Relaxed structures from a DFT study of an O vacancy near the interface of amorphous Al2O3 on amorphous In3GaZn2O8

They can include metastable forms and reference structures, such as a clean host or a free molecule. Learned potentials proposed many of the starting structures, and made any amorphous part.

A periodic cell (Al52Ga10In30O157Zn20, charge +2), relaxed in HSE06:
269
Lattice="11 0 0 0 11 0 0 0 26.1985" pbc="T T T"
O 0.295 10.014 0.209
O 7.517 9.432 0.278
In 8.216 3.5 0.416
O 5.386 7.102 0.369
In 2.54 3.716 0.669
Zn 6.931 0.214 0.821
Zn 3.596 0.318 0.8
O 9.171 5.175 0.975
Ga 5.68 5.273 1.003
O 6.019 3.228 1.129
In 3.395 7.426 1.117
O 1.263 7.67 1.125
In 9.368 9.054 1.103
O 3.823 5.19 1.415
In 0.061 5.959 1.433
Zn 0.038 2.367 1.625
O 9.168 2.231 1.707
O 3.244 9.633 1.742
O 3.283 2.02 1.923
Zn 1.309 9.697 1.96
O 0.999 3.957 2.26
O 5.832 0.13 2.417
O 9.455 7.443 2.398
O 0.852 0.762 2.577
O 8.837 10.48 2.575
O 6.487 5.733 2.672
Zn 8.425 5.705 2.712
In 5.357 2.128 2.759
O 3.899 7.237 3.144
Zn 4.111 5.153 3.424
Ga 10.303 0.056 3.518
Ga 2.335 1.512 3.489
Zn 8.866 2.686 3.548
O 0.557 6.469 3.609
O 0.224 9.408 3.63
In 4.226 9.416 3.59
O 7.149 1.939 3.946
O 9.412 4.484 4
Ga 10.187 7.697 4.116
O 4.736 3.492 4.161
O 6.114 8.92 4.168
In 7.232 10.688 4.16
O 3.499 0.312 4.296
In 0.628 4.406 4.316
Zn 2.297 7.066 4.306
O 10.022 1.457 4.62
In 6.41 6.897 4.572
O 2.65 5.234 4.832
O 1.749 2.558 4.887
O 8.516 7.127 4.991
O 2.916 8.666 5.228
Zn 1.159 9.461 5.386
In 6.288 2.864 5.613
O 8.794 10.16 5.595
O 6.833 4.981 5.652
O 10.811 8.077 5.893
Zn 4.308 0.49 6.049
O 6.329 0.486 6
In 8.931 4.972 6.044
In 3.081 3.872 6.241
O 0.072 4.838 6.282
O 5.157 6.928 6.256
In 9.125 1.032 6.491
Zn 1.136 1.572 6.532
O 4.489 2.378 6.604
O 8.087 2.936 6.752
In 8.853 8.395 6.832
O 1.144 10.636 6.865
Zn 0.34 6.554 7.069
In 3.862 8.222 7.114
Zn 5.838 5.45 7.295
O 10.571 2 7.511
O 9.309 6.405 7.637
O 4.316 10.256 7.604
O 2.094 2.809 7.765
O 1.754 7.741 7.863
O 7.161 8.752 7.989
In 6.423 10.752 8.01
O 4.144 4.693 8.067
Ga 0.894 9.447 8.212
O 8.336 0.55 8.421
In 3.986 2.505 8.693
In 7.758 2.763 8.849
O 10.146 9.133 8.793
O 6.788 4.814 8.917
O 5.937 1.688 8.951
In 0.334 2.992 9.11
Zn 8.605 5.579 9.247
O 4.366 7.975 9.195
O 9.402 3.828 9.733
Zn 2.209 7.509 9.82
In 6.517 8.082 9.845
O 1.796 9.624 9.821
In 3.921 10.053 9.819
O 3.269 1.016 9.947
In 4.752 5.227 10.023
In 9.257 0.084 10.201
Ga 10.091 8.049 10.338
O 6.023 10.094 10.278
O 10.862 1.308 10.373
O 1.739 3.769 10.409
O 8.453 7.171 10.428
Zn 1.523 0.433 10.638
O 0.464 6.912 10.638
O 4.557 3.269 10.703
O 7.944 1.682 10.919
Zn 5.923 1.749 10.954
O 3.152 6.325 11.042
O 5.955 6.485 11.165
O 9.82 9.503 11.535
Ga 2.929 2.839 11.568
In 1.356 5.348 11.837
In 9.2 2.966 11.891
O 3.672 9.476 11.996
Zn 7.821 6.414 12.195
O 2.113 1.332 12.288
In 4.428 7.443 12.319
Zn 5.576 10.277 12.441
O 10.781 4.019 12.482
O 5.359 1.141 12.675
O 7.954 4.554 12.746
O 2.88 4.175 12.83
O 6.174 8.509 12.797
O 10.059 1.402 13.333
Ga 9.943 8.943 13.308
O 8.684 7.596 13.539
Ga 0.868 1.451 13.581
In 2.526 9.49 13.725
O 0.654 8.466 13.848
O 0.835 5.743 13.955
O 3.405 7.529 14.063
Al 0.003 4.248 14.187
Ga 5.952 1.764 14.271
O 5.587 3.659 14.292
Al 7.302 4.1 14.294
Zn 3.804 4.316 14.414
O 7.72 2.374 14.529
In 7.146 8.612 14.598
O 1.495 0.082 14.674
O 1.084 2.941 14.662
O 6.486 10.614 14.692
O 9.453 9.918 14.839
Al 0.794 7.098 14.985
In 9.176 1.037 15.216
O 9.78 4.412 15.459
O 7.373 5.463 15.505
O 3.073 9.357 15.805
O 10.245 7.226 15.925
Al 3.672 7.581 15.877
O 5.7 7.598 15.942
O 4.12 5.708 15.958
O 5.285 1.492 16.067
Al 9.047 5.906 16.107
O 1.966 6.784 16.238
O 3.111 3.46 16.288
Al 9.803 8.943 16.304
Al 6.248 0.033 16.367
Al 1.315 2.602 16.361
Al 1.852 10.543 16.354
Al 5.822 5.786 16.461
O 10.511 2.012 16.58
O 8.118 8.452 16.631
Al 2.529 5.157 16.782
O 7.922 0.359 16.861
O 0.314 9.71 16.98
O 1.993 1.195 17.143
Al 4.587 2.791 17.05
O 0.906 4.164 17.21
Al 9.9 3.541 17.26
O 5.776 4.1 17.342
O 5.547 9.776 17.342
Al 6.578 8.23 17.475
O 9.014 5.131 17.752
O 8.203 2.852 17.863
O 3.911 7.702 17.89
O 6.686 6.36 18
Al 7.343 4.387 18.149
O 2.614 10.178 18.222
Al 4.155 9.364 18.311
Al 7.885 1.215 18.38
O 4.085 2.026 18.576
O 2.602 5.346 18.553
Al 0.862 9.604 18.71
Al 2.62 0.893 18.833
O 6.402 0.647 19.138
O 10.618 3.326 19.078
Al 1.072 4.531 19.079
Al 2.82 7.005 19.077
O 1.364 7.981 19.23
O 6.786 8.549 19.232
O 10.202 9.128 19.326
O 10.97 5.8 19.45
O 0.857 0.371 19.47
O 9.223 0.812 19.477
Al 10.68 1.726 19.707
Al 7.16 6.869 19.713
O 7.55 4.639 19.903
Al 9.353 5.14 19.908
Al 10.649 7.475 19.941
O 4.493 9.527 20.043
Al 5.036 1.507 20.055
O 8.871 6.879 20.053
Al 6.264 9.945 20.315
Al 9.371 10.26 20.331
O 3.276 0.861 20.534
O 3.511 6.751 20.687
O 1.83 4.204 20.811
O 5.986 6.299 20.905
O 5.892 2.808 20.999
O 7.873 10.14 21.091
O 0.395 1.883 21.313
Al 6.208 4.56 21.298
O 5.565 0.356 21.415
O 1.957 9.768 21.451
Al 3.73 10.321 21.524
Al 0.945 0.187 21.552
O 9.813 4.622 21.556
Al 2.902 5.407 21.627
O 0.064 7.439 21.652
O 10.361 10.441 21.742
Al 4.904 7.429 21.799
O 6.084 8.759 21.974
Al 1.317 3.093 22.103
Al 6.506 1.644 22.329
O 4.304 4.526 22.259
Al 1.63 8.145 22.382
Al 0.032 5.764 22.508
O 3.523 8.424 22.606
O 8.157 2.288 22.689
O 1.824 6.267 22.727
Al 7.455 9.561 22.694
O 7.161 4.823 22.829
O 2.674 2.402 23.035
Al 8.82 4.124 22.976
O 0.559 4.059 23.312
O 3.93 10.916 23.302
O 1.002 0.377 23.421
Al 10.37 9.968 23.439
Al 4.092 3.325 23.522
O 8.901 8.884 23.462
O 6.991 0.08 23.573
O 5.057 6.706 23.568
O 5.527 2.306 23.695
O 9.693 5.868 23.7
Al 2.61 0.844 23.909
O 0.677 8.785 23.853
Al 6.454 5.791 24.148
Al 4.069 8.043 24.239
Al 8.552 1.541 24.272
Al 9.153 7.357 24.405
Al 5.368 10.887 24.353
O 9.806 0.31 24.557
O 9.321 3.347 24.6
O 7.448 7.115 24.81
O 5.335 9.168 24.828
Al 0.053 3.787 24.971
O 3.945 3.351 25.296
O 2.739 7.986 25.337
Al 0.493 0.545 25.384
O 6.39 4.628 25.472
O 2.306 0.547 25.571
O 7.431 1.801 25.635
Al 5.653 2.605 25.587
Al 0.93 8.364 25.622
O 0.428 2.272 25.848
O 10.173 7.746 25.768
Al 6.479 8.228 25.814
O 5.156 0.788 25.862
O 0.978 4.898 25.965

A periodic cell (Al52Ga10In30O157Zn20), relaxed in HSE06:
269
Lattice="11 0 0 0 11 0 0 0 26.1985" pbc="T T T"
O 0.35 10.032 0.211
O 7.539 9.437 0.253
In 8.271 3.495 0.384
O 5.536 7.15 0.622
In 2.59 3.723 0.655
Zn 6.935 0.204 0.802
Zn 3.631 0.312 0.779
O 9.249 5.152 1.02
O 6 3.171 1.145
Ga 5.747 5.262 1.051
In 3.473 7.436 1.103
O 1.321 7.676 1.145
In 9.386 9.071 1.088
O 3.874 5.194 1.419
In 0.114 5.973 1.425
Zn 0.072 2.391 1.612
O 9.201 2.241 1.713
O 3.28 9.645 1.751
O 3.308 2.015 1.92
Zn 1.344 9.697 1.954
O 1.054 3.959 2.275
O 5.86 0.111 2.426
O 9.464 7.468 2.407
O 0.876 0.774 2.576
O 8.863 10.486 2.577
Zn 8.472 5.707 2.719
In 5.364 2.109 2.777
O 6.536 5.644 2.756
O 3.926 7.24 3.159
Zn 4.131 5.154 3.422
Ga 10.333 0.072 3.5
Ga 2.357 1.522 3.478
Zn 8.883 2.696 3.541
O 0.577 6.481 3.615
O 0.252 9.421 3.629
In 4.266 9.423 3.585
O 7.17 1.945 3.95
O 9.446 4.48 4.025
Ga 10.207 7.712 4.111
O 4.74 3.489 4.18
O 6.143 8.918 4.195
In 7.261 10.688 4.155
O 3.534 0.331 4.288
In 0.653 4.415 4.317
Zn 2.322 7.081 4.297
O 10.045 1.462 4.614
In 6.431 6.889 4.579
O 2.672 5.249 4.835
O 1.778 2.564 4.884
O 8.541 7.126 4.999
O 2.94 8.685 5.224
Zn 1.182 9.473 5.382
In 6.314 2.878 5.612
O 8.819 10.164 5.593
O 6.855 4.99 5.684
O 10.834 8.089 5.889
Zn 4.328 0.51 6.045
O 6.348 0.489 5.99
In 8.961 4.978 6.055
In 3.118 3.874 6.225
O 0.11 4.85 6.29
O 5.166 6.938 6.264
In 9.154 1.039 6.482
Zn 1.163 1.582 6.521
O 4.523 2.393 6.614
O 8.115 2.942 6.744
In 8.876 8.399 6.827
O 1.165 10.65 6.86
Zn 0.371 6.571 7.066
In 3.89 8.256 7.114
Zn 5.85 5.469 7.311
O 10.599 2.023 7.491
O 9.344 6.414 7.638
O 4.316 10.286 7.597
O 2.124 2.815 7.75
O 1.782 7.764 7.854
O 7.174 8.741 7.963
In 6.439 10.756 7.997
O 4.162 4.713 8.085
Ga 0.929 9.468 8.216
O 8.358 0.555 8.395
In 4.003 2.538 8.703
In 7.768 2.772 8.837
O 10.179 9.149 8.783
O 5.95 1.712 8.926
O 6.812 4.824 8.921
In 0.363 3.005 9.1
Zn 8.626 5.594 9.246
O 4.369 8.028 9.21
O 9.424 3.834 9.691
Zn 2.263 7.529 9.804
O 1.832 9.649 9.824
In 6.544 8.144 9.854
In 3.965 10.096 9.851
O 3.294 1.054 9.975
In 4.803 5.223 10.049
In 9.268 0.097 10.183
O 6.072 10.168 10.172
O 10.887 1.307 10.33
Ga 10.128 8.069 10.332
O 1.8 3.778 10.373
O 8.484 7.204 10.399
Zn 1.542 0.446 10.648
O 0.507 6.933 10.609
O 4.596 3.272 10.712
Zn 5.941 1.653 10.925
O 7.956 1.68 10.876
O 3.191 6.346 11.046
O 5.975 6.537 11.138
O 9.823 9.527 11.515
Ga 2.962 2.837 11.567
In 1.399 5.36 11.81
In 9.181 2.996 11.85
O 3.698 9.56 12.029
Zn 7.829 6.439 12.15
O 2.093 1.363 12.296
In 4.446 7.508 12.303
O 10.809 4.042 12.36
O 7.915 4.566 12.59
O 5.339 1.238 12.695
O 6.191 8.558 12.748
O 2.889 4.177 12.827
Zn 5.497 10.35 12.812
O 10.003 1.436 13.28
Ga 9.898 8.991 13.303
O 8.67 7.613 13.502
Ga 0.816 1.473 13.567
In 2.451 9.504 13.694
O 0.608 8.451 13.763
O 0.835 5.742 13.946
O 3.389 7.578 14.034
Al 10.919 4.283 14.073
Ga 5.891 2.065 14.21
O 5.668 3.91 14.251
Al 7.511 4.245 14.276
Zn 3.834 4.494 14.377
O 7.695 2.445 14.454
O 1.354 0.039 14.601
O 0.933 2.967 14.647
In 7.109 8.535 14.61
O 6.341 10.486 14.694
O 9.401 9.959 14.825
Al 0.728 7.126 14.941
O 9.431 4.544 14.97
In 9.11 1.092 15.183
O 7.276 5.727 15.36
O 3.016 9.415 15.77
O 5.241 1.598 15.937
O 4.052 5.806 15.933
Al 8.973 5.973 15.942
O 10.183 7.286 15.864
Al 3.614 7.662 15.879
O 5.604 7.71 15.97
O 3.03 3.564 16.215
O 1.892 6.862 16.208
Al 6.135 0.089 16.313
Al 9.738 8.995 16.319
Al 1.799 10.592 16.32
Al 1.199 2.674 16.366
Al 5.774 5.885 16.4
O 10.382 2.105 16.585
O 8.046 8.525 16.629
Al 2.408 5.207 16.714
O 7.816 0.44 16.792
O 2.048 1.248 16.893
Al 4.551 2.916 16.936
O 0.253 9.772 16.951
O 0.703 4.253 17.117
O 5.761 4.205 17.206
Al 9.788 3.546 17.435
O 5.449 9.886 17.409
O 8.924 5.148 17.515
Al 6.504 8.313 17.5
O 8.067 2.906 17.861
O 3.796 7.81 17.87
O 6.637 6.424 17.965
Al 7.282 4.484 18.106
O 2.504 10.357 18.243
Al 4.009 9.476 18.345
Al 7.909 1.247 18.359
O 4.186 2.161 18.467
O 2.542 5.32 18.466
Al 2.513 1.327 18.725
Al 0.78 9.619 18.69
Al 2.684 6.988 18.961
O 6.435 0.654 19.143
Al 1.084 4.379 19.09
O 10.297 3.48 19.199
O 1.304 8.018 19.181
O 6.773 8.563 19.248
O 10.084 9.058 19.25
O 9.315 0.937 19.364
O 0.019 5.769 19.456
Al 10.954 1.811 19.565
O 0.568 0.053 19.741
Al 7.195 6.844 19.694
O 7.498 4.763 19.864
Al 10.628 7.453 19.925
Al 5.067 1.605 19.961
Al 9.42 5.056 19.975
O 8.899 6.815 20.063
O 4.484 9.416 20.133
Al 6.363 10.04 20.273
Al 9.555 10.401 20.257
O 3.358 0.941 20.374
O 3.42 6.801 20.544
O 1.84 4.303 20.884
O 5.918 6.426 20.877
O 5.909 2.882 20.968
O 7.983 10.231 21.011
O 0.442 1.888 21.322
Al 6.127 4.675 21.326
Al 4.802 7.814 21.281
O 5.565 0.42 21.375
Al 3.773 10.553 21.464
Al 0.876 0.164 21.589
O 9.826 4.635 21.64
Al 2.931 5.513 21.635
O 0.13 7.444 21.635
O 2.076 9.86 21.612
O 10.33 10.387 21.847
O 6.139 8.848 21.935
Al 1.378 3.098 22.093
O 4.346 4.595 22.214
Al 6.497 1.722 22.294
Al 1.684 8.164 22.405
Al 0.089 5.761 22.53
O 3.604 8.241 22.593
Al 7.554 9.599 22.599
O 8.159 2.298 22.7
O 7.169 4.861 22.836
O 1.86 6.301 22.791
O 2.763 2.421 23.018
Al 8.81 4.095 22.993
O 0.633 4.049 23.331
O 3.984 10.931 23.284
O 1.014 0.436 23.484
Al 4.137 3.413 23.521
O 8.895 8.851 23.49
Al 10.357 9.919 23.507
O 7.035 0.085 23.552
O 5.581 2.401 23.686
O 9.787 5.871 23.769
Al 2.659 0.867 23.902
O 0.709 8.788 23.88
O 4.969 6.408 24.12
Al 4.111 7.88 24.22
Al 8.514 1.46 24.25
Al 6.514 5.734 24.25
Al 5.413 10.781 24.327
Al 9.191 7.34 24.439
O 9.803 0.28 24.598
O 9.342 3.344 24.606
O 5.359 9.079 24.803
O 7.511 7.069 24.878
Al 0.077 3.801 24.962
O 4.001 3.367 25.304
Al 0.534 0.567 25.353
O 2.787 8.025 25.355
O 2.357 0.591 25.573
O 7.453 1.769 25.649
Al 5.684 2.569 25.59
O 6.579 4.581 25.587
Al 0.988 8.379 25.637
O 5.19 0.738 25.813
O 10.218 7.766 25.796
Al 6.506 8.188 25.824
O 0.45 2.286 25.855
O 1.018 4.895 25.977

A periodic cell (Al52Ga10In30O157Zn20, charge +1, net moment 1 μB), relaxed in HSE06:
269
Lattice="11 0 0 0 11 0 0 0 26.1985" pbc="T T T"
O 7.542 9.469 0.234
O 0.333 10.056 0.19
In 8.241 3.531 0.4
O 5.517 7.173 0.582
In 2.584 3.747 0.653
Zn 6.953 0.235 0.805
Zn 3.613 0.338 0.778
O 9.245 5.177 1.004
Ga 5.736 5.298 1.038
O 6.007 3.2 1.133
In 3.456 7.46 1.088
O 1.306 7.706 1.124
In 9.383 9.083 1.073
O 3.868 5.217 1.411
In 0.109 5.997 1.414
Zn 0.058 2.413 1.603
O 9.187 2.26 1.704
O 3.267 9.665 1.736
O 3.3 2.035 1.916
Zn 1.33 9.711 1.942
O 1.045 3.979 2.259
O 5.859 0.133 2.416
O 9.459 7.486 2.393
O 0.864 0.794 2.562
O 8.853 10.5 2.563
O 6.532 5.673 2.735
Zn 8.471 5.724 2.711
In 5.362 2.131 2.765
O 3.908 7.257 3.141
Zn 4.115 5.165 3.417
Ga 10.324 0.088 3.487
Ga 2.347 1.532 3.474
Zn 8.874 2.7 3.54
O 0.562 6.494 3.602
O 0.242 9.437 3.621
In 4.25 9.43 3.574
O 7.159 1.953 3.95
O 9.435 4.489 4.011
Ga 10.195 7.728 4.104
In 7.249 10.697 4.149
O 4.728 3.499 4.174
O 6.128 8.93 4.185
O 3.514 0.33 4.284
In 0.639 4.427 4.306
Zn 2.307 7.089 4.282
O 10.026 1.463 4.617
In 6.424 6.899 4.564
O 2.656 5.256 4.828
O 1.759 2.57 4.879
O 8.531 7.134 4.99
O 2.926 8.686 5.22
Zn 1.171 9.484 5.372
In 6.297 2.877 5.612
O 8.792 10.165 5.601
O 6.848 4.987 5.669
O 10.82 8.098 5.885
Zn 4.319 0.498 6.036
O 6.339 0.498 5.998
In 8.945 4.979 6.044
In 3.096 3.873 6.216
O 5.166 6.933 6.248
O 0.088 4.849 6.28
In 9.126 1.038 6.485
Zn 1.139 1.587 6.52
O 4.499 2.382 6.606
O 8.094 2.941 6.756
In 8.857 8.4 6.826
O 1.154 10.65 6.859
Zn 0.351 6.568 7.053
In 3.868 8.227 7.096
Zn 5.842 5.46 7.295
O 10.575 2.006 7.503
O 9.318 6.413 7.636
O 4.322 10.261 7.591
O 2.096 2.826 7.752
O 1.758 7.751 7.854
O 7.164 8.76 7.981
In 6.427 10.762 8.004
O 4.147 4.703 8.06
Ga 0.891 9.455 8.197
O 8.337 0.56 8.421
In 3.982 2.519 8.687
In 7.755 2.775 8.848
O 10.145 9.136 8.779
O 6.786 4.829 8.924
O 5.935 1.701 8.952
In 0.331 3.005 9.1
Zn 8.609 5.589 9.246
O 4.366 7.976 9.178
O 9.4 3.837 9.726
Zn 2.201 7.518 9.811
In 6.514 8.089 9.831
O 1.79 9.632 9.807
In 3.915 10.058 9.794
O 3.267 1.021 9.93
In 4.745 5.245 10.016
In 9.249 0.106 10.207
Ga 10.084 8.066 10.331
O 6.017 10.099 10.262
O 10.864 1.315 10.359
O 1.727 3.792 10.399
O 8.447 7.183 10.424
Zn 1.525 0.443 10.627
O 0.457 6.929 10.635
O 4.542 3.286 10.698
O 7.936 1.7 10.914
Zn 5.913 1.774 10.953
O 3.144 6.337 11.034
O 5.946 6.505 11.162
O 9.8 9.519 11.526
Ga 2.912 2.864 11.562
In 1.342 5.368 11.841
In 9.178 2.985 11.903
O 3.656 9.485 11.964
Zn 7.806 6.433 12.197
O 2.098 1.357 12.275
In 4.419 7.458 12.311
Zn 5.551 10.292 12.407
O 10.762 4.05 12.473
O 5.355 1.147 12.663
O 7.92 4.566 12.718
O 2.855 4.191 12.826
O 6.153 8.54 12.798
O 10.036 1.42 13.322
Ga 9.916 8.965 13.307
O 8.651 7.623 13.534
Ga 0.849 1.46 13.572
In 2.497 9.494 13.689
O 0.627 8.46 13.804
O 0.835 5.743 13.973
O 3.374 7.548 14.038
Al 10.975 4.259 14.184
Ga 5.947 1.753 14.273
O 5.566 3.654 14.263
Al 7.276 4.119 14.277
Zn 3.793 4.33 14.404
O 7.71 2.392 14.5
O 1.451 0.058 14.621
In 7.116 8.655 14.605
O 1.023 2.935 14.673
O 6.455 10.651 14.729
O 9.428 9.947 14.83
Al 0.762 7.121 14.974
In 9.162 1.071 15.226
O 9.7 4.439 15.393
O 7.313 5.53 15.433
O 3.066 9.384 15.768
O 4.084 5.749 15.912
O 10.208 7.264 15.891
Al 3.65 7.62 15.861
O 5.661 7.659 15.938
Al 8.992 5.952 16.04
O 5.28 1.531 16.064
O 1.934 6.83 16.233
O 3.07 3.497 16.257
Al 9.777 8.978 16.306
Al 1.851 10.561 16.317
Al 6.23 0.073 16.414
Al 1.262 2.632 16.389
Al 5.785 5.841 16.43
O 10.459 2.054 16.633
O 8.086 8.492 16.62
Al 2.474 5.176 16.73
O 7.92 0.392 16.87
O 0.302 9.746 16.944
O 2.003 1.197 17.034
Al 4.569 2.852 17.014
Al 9.839 3.62 17.249
O 0.81 4.217 17.158
O 5.744 4.172 17.293
O 5.524 9.814 17.403
Al 6.559 8.259 17.494
O 8.949 5.204 17.674
O 8.122 2.915 17.82
O 3.863 7.743 17.859
O 6.647 6.414 17.971
Al 7.298 4.459 18.132
O 2.614 10.261 18.229
Al 4.105 9.391 18.337
Al 7.929 1.278 18.381
O 4.13 2.08 18.531
O 2.592 5.32 18.485
Al 0.838 9.652 18.679
Al 2.544 1.075 18.799
Al 2.707 6.994 18.954
O 6.441 0.663 19.136
O 10.373 3.49 19.116
Al 1.09 4.46 19.074
O 1.325 8.034 19.159
O 6.811 8.559 19.251
O 10.167 9.158 19.293
O 9.303 0.918 19.437
O 0.038 5.821 19.426
O 0.829 0.301 19.52
Al 10.823 1.846 19.591
Al 7.202 6.837 19.706
O 7.504 4.761 19.882
Al 9.424 5.099 19.873
Al 10.649 7.493 19.91
Al 5.058 1.579 20.008
O 8.915 6.864 20.02
O 4.513 9.385 20.129
Al 6.344 10.013 20.289
Al 9.44 10.368 20.297
O 3.325 0.897 20.465
O 3.418 6.818 20.554
O 1.836 4.309 20.851
O 5.915 6.412 20.866
O 5.91 2.859 20.984
O 7.933 10.232 21.073
O 0.446 1.935 21.271
Al 6.129 4.659 21.324
Al 4.81 7.782 21.306
O 5.558 0.39 21.374
Al 0.961 0.227 21.513
O 2.041 9.832 21.515
Al 3.774 10.466 21.509
O 9.825 4.666 21.563
Al 2.93 5.513 21.618
O 0.114 7.476 21.62
O 10.4 10.459 21.74
O 6.133 8.815 21.957
Al 1.363 3.137 22.087
O 4.34 4.595 22.194
Al 6.507 1.694 22.323
Al 1.669 8.181 22.377
Al 0.067 5.791 22.485
O 3.595 8.328 22.573
O 8.166 2.321 22.684
Al 7.502 9.605 22.663
O 7.163 4.879 22.826
O 1.851 6.319 22.754
O 2.741 2.466 23.018
Al 8.82 4.158 22.953
O 0.594 4.083 23.307
O 3.96 10.948 23.293
O 1.032 0.456 23.413
Al 10.398 9.999 23.427
O 6.98 0.105 23.545
Al 4.136 3.433 23.518
O 8.931 8.917 23.451
O 5.568 2.408 23.686
O 9.745 5.905 23.703
O 0.711 8.832 23.845
Al 2.65 0.909 23.891
O 4.969 6.465 24.026
Al 6.508 5.78 24.225
Al 4.103 7.927 24.203
Al 8.581 1.584 24.262
Al 5.386 10.823 24.349
Al 9.192 7.391 24.395
O 9.828 0.343 24.539
O 9.337 3.384 24.585
O 7.503 7.134 24.826
O 5.344 9.117 24.805
Al 0.073 3.829 24.954
Al 0.525 0.59 25.348
O 3.996 3.395 25.298
O 2.773 8.04 25.33
O 2.338 0.616 25.555
O 7.46 1.806 25.631
Al 5.679 2.591 25.584
O 6.563 4.636 25.573
Al 0.975 8.406 25.609
O 5.179 0.776 25.829
O 0.432 2.309 25.836
O 10.216 7.78 25.762
Al 6.501 8.225 25.814
O 1.016 4.921 25.96
